Relaxed structures: Fm-3m Pt(110) on Pm-3m FeNi3(110)

3 cells of Pt(110) on 2 of FeNi3(110), with [1-1-2] along [1-10]; the film is strained by +2.8% and +2.8% in the plane and −2.6% along its normal. The learned potential PET-MAD placed the film on the substrate, for up to three pairs of terminations. DFT then relaxed up to 6 Å on each side of the interface, with the rest of the substrate held and the rest of the film rigid, and the same atoms of each slab alone.

The interface (Fe10Ni30Pt27), relaxed in r2SCAN+rVV10:
67
Lattice="0 4.9563 0 -7.0092 0 0 0 0 38.4" pbc="T T F"
Ni -5.257 1.239 7.617
Ni -1.752 1.239 7.617
Ni -5.257 3.717 7.617
Ni -1.752 3.717 7.617
Fe -3.505 0 8.855
Fe 0 0 8.855
Ni -3.505 2.478 8.855
Ni 0 2.478 8.855
Ni -5.257 1.239 10.095
Ni -1.752 1.239 10.095
Ni -5.257 3.717 10.095
Ni -1.752 3.717 10.095
Ni -3.505 0 11.334
Ni 0 0 11.334
Fe -3.505 2.478 11.334
Fe 0 2.478 11.334
Ni -5.257 1.239 12.573
Ni -1.752 1.239 12.573
Ni -5.257 3.717 12.573
Ni -1.752 3.717 12.573
Fe -7.007 0.001 13.808
Fe -3.503 0.002 13.805
Ni -7.007 2.481 13.806
Ni -3.503 2.48 13.809
Ni -5.254 1.244 15.037
Ni -1.747 1.242 15.037
Ni -5.251 3.721 15.042
Ni -1.751 3.72 15.04
Ni -7.002 0.005 16.277
Ni -3.499 0.007 16.272
Fe -7.003 2.492 16.276
Fe -3.497 2.48 16.285
Ni -5.263 1.252 17.491
Ni -1.728 1.251 17.491
Ni -5.243 3.724 17.509
Ni -1.748 3.726 17.503
Fe -3.497 0.032 18.741
Ni -6.99 2.517 18.715
Ni -3.493 2.471 18.722
Fe -6.989 4.924 18.766
Pt -5.308 1.26 20.102
Pt -1.678 1.278 20.105
Pt -5.082 3.728 20.241
Pt -1.835 3.745 20.161
Pt -3.467 2.271 21.748
Pt -6.996 4.862 21.653
Pt -6.853 2.339 22.832
Pt -4.631 0.318 22.852
Pt -2.151 4.104 22.92
Pt -2.191 1.517 24.131
Pt -4.515 2.968 24.171
Pt -6.867 4.737 24.271
Pt -4.504 0.579 25.583
Pt -6.841 2.231 25.583
Pt -2.168 3.883 25.583
Pt -2.165 1.407 26.909
Pt -4.501 3.059 26.909
Pt -6.838 4.711 26.909
Pt -4.497 0.583 28.231
Pt -6.834 2.235 28.231
Pt -2.161 3.887 28.231
Pt -2.153 1.41 29.746
Pt -4.489 3.062 29.746
Pt -6.825 4.714 29.746
Pt -4.486 0.584 30.827
Pt -6.822 2.236 30.827
Pt -2.149 3.888 30.827

The strained slab of Fm-3m Pt(110) alone (Pt27), relaxed in r2SCAN+rVV10:
27
Lattice="0 4.9563 0 -7.0092 0 0 0 0 24" pbc="T T F"
Pt -4.204 0.394 6.768
Pt -6.541 2.048 6.768
Pt -1.867 3.698 6.767
Pt -1.917 1.254 7.802
Pt -4.253 2.906 7.8
Pt -6.59 4.56 7.801
Pt -4.479 0.57 9.362
Pt -6.815 2.222 9.362
Pt -2.142 3.874 9.362
Pt -2.171 1.415 10.61
Pt -4.507 3.067 10.61
Pt -6.844 4.719 10.61
Pt -4.48 0.586 12.007
Pt -6.816 2.238 12.007
Pt -2.143 3.89 12.007
Pt -2.14 1.414 13.333
Pt -4.477 3.066 13.333
Pt -6.813 4.718 13.333
Pt -4.473 0.59 14.655
Pt -6.809 2.242 14.655
Pt -2.136 3.894 14.655
Pt -2.128 1.417 16.171
Pt -4.465 3.069 16.171
Pt -6.801 4.721 16.171
Pt -4.461 0.591 17.251
Pt -6.798 2.243 17.251
Pt -2.125 3.895 17.251

The interface (Fe10Ni30Pt27), relaxed in r2SCAN+rVV10:
67
Lattice="0 4.9563 0 -7.0092 0 0 0 0 38.4" pbc="T T F"
Ni -3.505 0 7.47
Ni 0 0 7.47
Fe -3.505 2.478 7.47
Fe 0 2.478 7.47
Ni -5.257 1.239 8.709
Ni -1.752 1.239 8.709
Ni -5.257 3.717 8.709
Ni -1.752 3.717 8.709
Fe -3.505 0 9.948
Fe 0 0 9.948
Ni -3.505 2.478 9.948
Ni 0 2.478 9.948
Ni -5.257 1.239 11.187
Ni -1.752 1.239 11.187
Ni -5.257 3.717 11.187
Ni -1.752 3.717 11.187
Ni -3.505 0 12.426
Ni 0 0 12.426
Fe -3.505 2.478 12.426
Fe 0 2.478 12.426
Ni -5.257 1.238 13.668
Ni -1.751 1.237 13.669
Ni -5.258 3.72 13.661
Ni -1.75 3.72 13.67
Fe -7.004 0.004 14.938
Ni -3.501 2.479 14.907
Ni -0.003 2.478 14.89
Fe -3.506 4.955 14.908
Ni -5.248 1.249 16.139
Ni -1.759 1.234 16.144
Ni -5.261 3.711 16.117
Ni -1.744 3.723 16.147
Fe -0.018 2.48 17.35
Ni -3.52 4.936 17.341
Ni -6.998 0.027 17.43
Fe -3.47 2.495 17.421
Ni -5.227 3.704 18.53
Ni -5.143 1.236 18.594
Ni -1.896 1.183 18.615
Ni -1.752 3.804 18.639
Pt -0.117 2.321 19.792
Pt -3.455 2.678 20.067
Pt -6.157 4.856 20.462
Pt -1.394 3.972 21.423
Pt -3.584 0.417 21.479
Pt -5.556 2.263 21.76
Pt -1.009 1.402 22.803
Pt -3.308 2.983 22.934
Pt -5.725 4.663 23.029
Pt -0.997 3.843 24.22
Pt -3.273 0.533 24.253
Pt -5.658 2.17 24.35
Pt -0.975 1.364 25.657
Pt -3.312 3.016 25.657
Pt -5.648 4.668 25.657
Pt -3.309 0.54 26.983
Pt -5.645 2.192 26.983
Pt -0.972 3.844 26.983
Pt -0.968 1.368 28.305
Pt -3.305 3.021 28.305
Pt -5.641 4.673 28.305
Pt -3.296 0.543 29.821
Pt -5.633 2.195 29.821
Pt -0.96 3.847 29.821
Pt -0.957 1.369 30.901
Pt -3.293 3.021 30.901
Pt -5.629 4.673 30.901
